Relaxed point defects in OsIr3Te2Sb3S3 (R3)

Each is one defect in a periodic cell, named by the atoms that it adds and removes. Nearby atoms may have rearranged, and its site needn't be the most stable one. Unless it was free, the lattice is the bulk crystal's, which may come from another functional.

One Sb vacancy (Ir21Os7S21Sb20Te14, net moment 1 μB), relaxed in r2SCAN+rVV10:
83
Lattice="0 0 10.604 4.367 12.6064 17.6734 -13.101 -2.5213 17.6734" pbc="T T T"
Te -0.006 -0.002 3.91
Te -0.004 -0.002 6.644
Ir -2.136 1.347 7.044
Sb 1.042 3.149 8.314
S -0.991 1.9 9.204
Ir -4.462 -0.011 10.563
Te -0.004 5.046 10.975
Sb -2.168 0.036 11.841
Sb 2.198 7.592 11.851
S -5.508 0.71 12.722
S -2.224 2.424 12.734
Te -0.003 5.04 13.709
Os -4.367 2.522 13.939
Ir -6.508 -1.173 14.104
Ir -0.096 2.52 14.112
Sb -3.33 0.625 15.388
Sb -3.248 4.375 15.382
Sb 1.054 8.19 15.379
S -5.378 -0.629 16.27
S -1.145 3.238 16.266
S -1.012 6.966 16.26
S 3.23 10.796 16.277
Te -8.733 -0.004 17.26
Os -0.002 5.049 17.481
Ir -6.5 1.173 17.643
Ir 2.234 8.912 17.645
Te -4.376 2.51 18.051
Sb -2.174 5.075 18.911
Sb 1.123 6.902 18.915
S -6.557 -0.202 19.741
S -9.859 -1.829 19.8
S -2.276 7.486 19.843
Te -4.374 2.506 20.78
Te -0.007 10.096 20.751
Os -8.726 -0.029 21.009
Ir -2.138 3.694 21.18
Ir -6.5 3.862 21.182
Ir -0.107 7.575 21.173
Ir 2.223 11.26 21.19
Sb -10.888 0.038 22.444
Sb -7.606 1.832 22.435
Sb -3.321 5.66 22.464
S -5.358 4.42 23.34
S -1.157 8.303 23.368
S 2.116 9.983 23.389
Os 0.105 10.097 24.481
Ir -10.874 -1.342 24.719
Ir -8.83 2.524 24.704
Ir -6.485 6.226 24.727
Ir -2.132 6.395 24.723
Te -8.738 0.009 25.123
Te -4.34 7.607 25.14
Sb -6.536 2.56 25.986
Sb 1.134 11.943 25.982
S -9.882 3.236 26.87
S -6.595 4.952 26.875
Te -4.386 7.543 27.872
Os -8.739 5.039 28.087
Ir -10.867 1.349 28.25
Ir -4.474 5.029 28.251
Ir -2.149 8.636 28.363
Te -0.03 10.069 28.601
Sb -11.961 -0.669 29.532
Sb -7.685 3.126 29.524
Sb -7.62 6.891 29.53
Sb -3.315 10.694 29.526
S -9.719 1.881 30.414
S -5.518 5.748 30.409
S -5.38 9.468 30.422
Os -4.34 7.582 31.606
Ir -10.87 3.688 31.788
Ir -8.837 7.558 31.793
Te -8.733 5.034 32.191
Sb -6.526 7.605 33.068
Sb -3.258 9.444 33.079
S -10.962 2.432 33.942
S -6.607 10.001 33.935
Te -8.723 5.047 34.923
Ir -4.555 10.095 35.289
Sb -7.681 8.184 36.601
S -9.73 6.941 37.48
Ir -6.508 8.903 38.868
Os -8.713 10.083 45.76
